Relaxed crystal structures

Ca2FeO4 (C2/m), relaxed in r2SCAN+U:
{"group": "C2/m", "cell": {"a": 6.814, "b": 8.952, "c": 3.208, "beta": 90.85}, "sites": [["Ca", "4f", 0.25, 0.25, 0.5], ["Fe", "2a", 0, 0, 0], ["O", "4g", 0, 0.2115, 0], ["O", "4i", 0.1906, 0, 0.418]]}

Ca2FeO3Cl2 (C2/m), relaxed in r2SCAN+U:
{"group": "C2/m", "cell": {"a": 11.578, "b": 3.827, "c": 6.992, "beta": 111.07}, "sites": [["Ca", "4i", 0.2207, 0.5, 0.1948], ["Fe", "2a", 0, 0, 0], ["O", "2b", 0, 0.5, 0], ["O", "4i", 0.1562, 0, 0.0022], ["Cl", "4i", 0.1117, 0, 0.3957]]}

Ca2FeO4 (I4/mmm), relaxed in r2SCAN+U:
{"group": "I4/mmm", "cell": {"a": 3.759, "c": 11.76}, "sites": [["Ca", "4e", 0, 0, 0.3564], ["Fe", "2a", 0, 0, 0], ["O", "4c", 0, 0.5, 0], ["O", "4e", 0, 0, 0.1643]]}

CaFeO3 (P-1), relaxed in r2SCAN+U:
{"group": "P-1", "cell": {"a": 6.086, "b": 5.667, "c": 5.735, "alpha": 54.56, "beta": 51.38, "gamma": 55.89}, "sites": [["Ca", "2i", 0.3576, 0.3659, 0.3748], ["Fe", "2i", 0.1551, 0.1627, 0.1552], ["O", "2i", 0.5828, 0.9667, 0.181], ["O", "2i", 0.2035, 0.5368, 0.9701], ["O", "2i", 0.9775, 0.181, 0.5643]]}

Ca3FeO5 (Immm), relaxed in r2SCAN+U:
{"group": "Immm", "cell": {"a": 3.643, "b": 5.54, "c": 11.173}, "sites": [["Ca", "2a", 0, 0, 0], ["Ca", "4j", 0.5, 0, 0.29], ["Fe", "2c", 0.5, 0.5, 0], ["O", "2d", 0.5, 0, 0.5], ["O", "8l", 0, 0.2475, 0.373]]}

CaFe2O6 (P-31m), relaxed in r2SCAN+U:
{"group": "P-31m", "cell": {"a": 4.869, "c": 5.014}, "sites": [["Ca", "1a", 0, 0, 0], ["Fe", "2d", "1/3", "2/3", 0.5], ["O", "6k", 0.3789, 0, 0.2946]]}

Fe4O5 (C2/m), relaxed in r2SCAN+U:
{"group": "C2/m", "cell": {"a": 10.612, "b": 3.728, "c": 7.409, "beta": 135.93}, "sites": [["Fe", "4i", 0.4159, 0, 0.1592], ["Fe", "4i", 0.2206, 0, 0.6341], ["O", "4i", 0.1369, 0, 0.8248], ["O", "4i", 0.3441, 0, 0.4825], ["O", "2b", 0, 0.5, 0]]}
